Relaxed surfaces of AgBC6N4H8F4 (P-1)

Miller indices refer to the conventional cell with roughly a = 5.4 Å, b = 8.1 Å, c = 12.8 Å, alpha = 81.6°, beta = 88.8°, gamma = 85.8°. A slab's termination, or an adsorbate's site, needn't be the most stable one. Unless it was free, the lattice is the bulk crystal's, which may come from another functional.

A (01-1) slab (4 Ag, 4 B, 24 C, 16 F, 32 H and 16 N atoms), relaxed in r2SCAN+D4 with the first 34 atoms held:
96
Lattice="5.1742 0 0 -0.3808 16.0669 0 0 0 26.7603" pbc="T T F"
N 3.159 10.143 11.476
F 4.6 13.74 11.522
C 2.237 15.957 11.492
N 1.511 0.64 11.605
H 2.299 4.032 11.924
C 1.277 9.057 12.037
H 0.488 8.328 12.057
H 2.491 15.22 12.233
H 0.813 0.628 12.338
N 2.517 10.815 12.447
C 1.382 10.2 12.81
H 2.903 11.689 12.787
B -0.132 13.701 12.841
F 1.22 13.36 12.894
F 0.147 4.04 13.198
H 3.691 6.166 13.189
F 4.745 1.819 13.318
F -0.308 14.968 13.442
H 0.746 10.621 13.571
F 4.29 12.747 13.562
B 4.57 3.086 13.919
F 3.217 3.427 13.866
H 1.534 5.098 13.973
C 3.056 6.586 13.951
N 1.92 5.972 14.313
H 4.006 0.092 14.422
H 1.947 1.567 14.528
C 3.16 7.729 14.724
H 3.949 8.459 14.703
H 2.138 12.755 14.837
N 3.307 0.08 15.155
F 5.012 3.047 15.238
C 2.201 0.83 15.268
N 1.278 6.644 15.284
H 3.728 11.133 7.202
F 0.268 9.01 7.388
F 4.862 6.792 7.529
F 3.29 8.427 7.885
C 3.073 11.58 7.932
B 4.629 8.082 8.05
H 1.592 10.052 8.013
N 1.962 10.946 8.33
H 4.095 5.454 8.55
H 1.946 6.69 8.546
C 3.133 12.773 8.635
H 3.904 13.519 8.579
H 2.481 1.758 8.818
N 3.34 5.256 9.203
C 2.201 5.957 9.291
N 1.29 11.652 9.254
F 4.951 8.075 9.422
C 1.998 12.768 9.451
C 2.388 1.218 9.745
H 3.738 15.883 9.886
H 1.662 13.489 10.177
C 3.217 0.235 10.295
N 3.499 4.424 10.256
Ag 4.817 10.878 10.357
Ag 5.03 2.975 10.486
C 1.565 5.556 10.451
H 2.721 8.378 10.453
N 1.349 1.462 10.552
H 0.634 5.93 10.838
C 2.413 4.598 11.015
C 2.412 9.067 11.221
C 2.026 7.72 15.54
C 2.025 12.189 15.745
H 3.803 10.857 15.923
N 3.088 15.325 16.209
H 1.717 8.409 16.307
C 2.873 11.231 16.31
Ag 4.582 13.812 16.274
Ag 4.795 5.908 16.404
C 1.601 0.485 16.466
N 0.938 12.363 16.504
H 2.775 3.298 16.583
H 0.7 0.904 16.875
C 2.05 15.569 17.015
C 2.439 4.019 17.31
F 4.66 8.712 17.338
N 3.147 5.135 17.506
C 2.236 10.83 17.47
N 1.097 11.531 17.557
H 1.956 15.029 17.943
C 1.305 4.014 18.125
H 0.533 3.268 18.181
H 2.491 10.097 18.215
H 0.342 11.333 18.211
N 2.475 5.841 18.43
H 2.845 6.735 18.748
B -0.192 8.705 18.711
C 1.365 5.207 18.829
F 1.147 8.36 18.875
F 4.749 9.995 19.231
F 4.169 7.777 19.373
H 0.709 5.653 19.558

A (10-1) slab (6 Ag, 6 B, 36 C, 24 F, 48 H and 24 N atoms), relaxed in r2SCAN+D4 with the first 98 atoms held:
144
Lattice="7.8767 0 0 2.564 13.4162 0 0 0 33.3307" pbc="T T F"
C 3.553 6.613 11.614
H 1.376 7.141 11.773
H 2.981 3.32 11.912
C 2.418 7.318 11.97
H 5.671 7.121 12.173
C 4.613 7.317 12.197
H 6.537 4.855 12.36
F 3.818 12.22 12.456
F 9.499 12.868 12.505
N 2.82 8.361 12.711
C 2.493 3.154 12.855
N 4.156 8.379 12.865
N 6.53 2.903 12.964
N 6.229 4.208 13.078
H 2.256 9.074 13.155
B 2.651 12.297 13.248
H 2.643 0.944 13.274
F 7.543 6.77 13.338
C 2.338 1.948 13.516
H 1.734 5.158 13.529
F 2.285 10.992 13.648
C 1.866 4.099 13.672
Ag 5.229 9.915 13.862
C 6.027 2.315 14.053
F 8.172 8.838 14.077
H 6.159 1.256 14.196
C 5.555 4.466 14.208
F 2.914 13.061 14.387
H 5.25 5.47 14.451
B 7.806 7.534 14.477
N 1.664 2.206 14.647
H 8.201 10.756 14.57
N 1.363 3.512 14.76
C 5.4 3.261 14.87
N 6.301 11.451 14.86
N 7.637 11.47 15.014
F 8.835 6.962 15.22
F 6.639 7.61 15.269
H 1.356 1.56 15.365
C 5.844 12.514 15.527
H 4.786 12.709 15.552
H 3.603 7.859 15.729
H 4.912 3.094 15.813
C 8.039 12.513 15.755
H 9.081 12.69 15.952
C 6.904 13.217 16.11
Ag 7.888 4.276 16.218
C 3.559 8.752 16.326
H 9.258 9.279 16.484
H 2.987 5.459 16.623
H 4.295 0.694 16.707
C 2.424 9.456 16.682
H 5.677 9.259 16.885
C 4.619 9.455 16.909
H 6.542 6.993 17.072
F 1.259 0.942 17.168
F 6.94 1.59 17.217
N 2.825 10.499 17.423
C 2.498 5.292 17.566
N 4.162 10.517 17.577
N 6.535 5.041 17.676
N 6.234 6.346 17.789
H 2.261 11.213 17.867
B 7.969 1.019 17.96
H 2.649 3.082 17.986
F 7.548 8.908 18.05
C 2.344 4.086 18.228
H 1.74 7.296 18.241
C 1.871 6.237 18.383
F 10.167 13.131 18.359
Ag 5.234 12.053 18.574
C 6.033 4.453 18.765
F 8.177 10.976 18.789
H 6.164 3.394 18.907
C 5.56 6.604 18.92
F 0.356 1.783 19.098
H 5.255 7.608 19.162
B 7.812 9.672 19.188
H 8.207 12.894 19.282
N 1.67 4.344 19.359
N 1.369 5.65 19.472
N 3.742 0.173 19.571
C 5.406 5.399 19.582
N 5.078 0.192 19.726
F 8.84 9.101 19.931
F 6.645 9.748 19.98
H 1.361 3.698 20.077
C 3.285 1.236 20.239
H 2.227 1.431 20.264
H 3.609 9.997 20.441
C 5.48 1.235 20.466
H 4.917 5.232 20.525
H 6.523 1.412 20.664
C 4.345 1.939 20.822
Ag 7.893 6.414 20.93
C 3.564 10.89 21.038
H 9.263 11.417 21.196
H 4.3 2.832 21.419
H 2.633 0.883 7.025
C 2.167 0.785 7.989
H 1.1 2.731 8.377
C 1.395 1.735 8.664
H 5.239 12.142 8.73
C 4.768 13.105 8.828
F 7.485 4.176 9.22
F 8.288 6.322 9.47
N 0.986 1.25 9.839
N 1.487 0.003 9.919
B 7.758 5.224 10.096
F 6.551 5.576 10.772
H 3.882 12.869 10.754
H 3.607 5.741 10.99
F 8.65 4.752 11.098
Ag 7.72 2.174 11.357
H 6.001 8.815 21.386
C 2.431 11.596 21.397
H 5.685 11.404 21.541
C 4.628 11.604 21.595
F 1.101 2.864 22.014
F 6.823 3.642 22.026
N 5.747 8.178 22.14
N 2.841 12.657 22.114
N 4.182 12.679 22.248
N 6.558 7.134 22.397
H 7.626 0.028 22.473
B 7.813 3.031 22.768
H 3.924 8.949 22.873
C 4.675 8.181 22.95
Ag 2.671 0.881 23.102
F 7.341 1.719 23.16
C 5.981 6.46 23.394
H 5.608 2.029 23.823
H 6.448 5.561 23.758
C 4.79 7.083 23.78
F 8.075 3.741 23.937
N 3.625 2.314 24.329
N 4.953 2.498 24.44
H 4.102 6.77 24.545
C 3.068 3.137 25.221
H 1.995 3.186 25.299
C 5.25 3.418 25.371
H 6.275 3.69 25.556
C 4.054 3.854 25.905
H 3.915 4.59 26.677
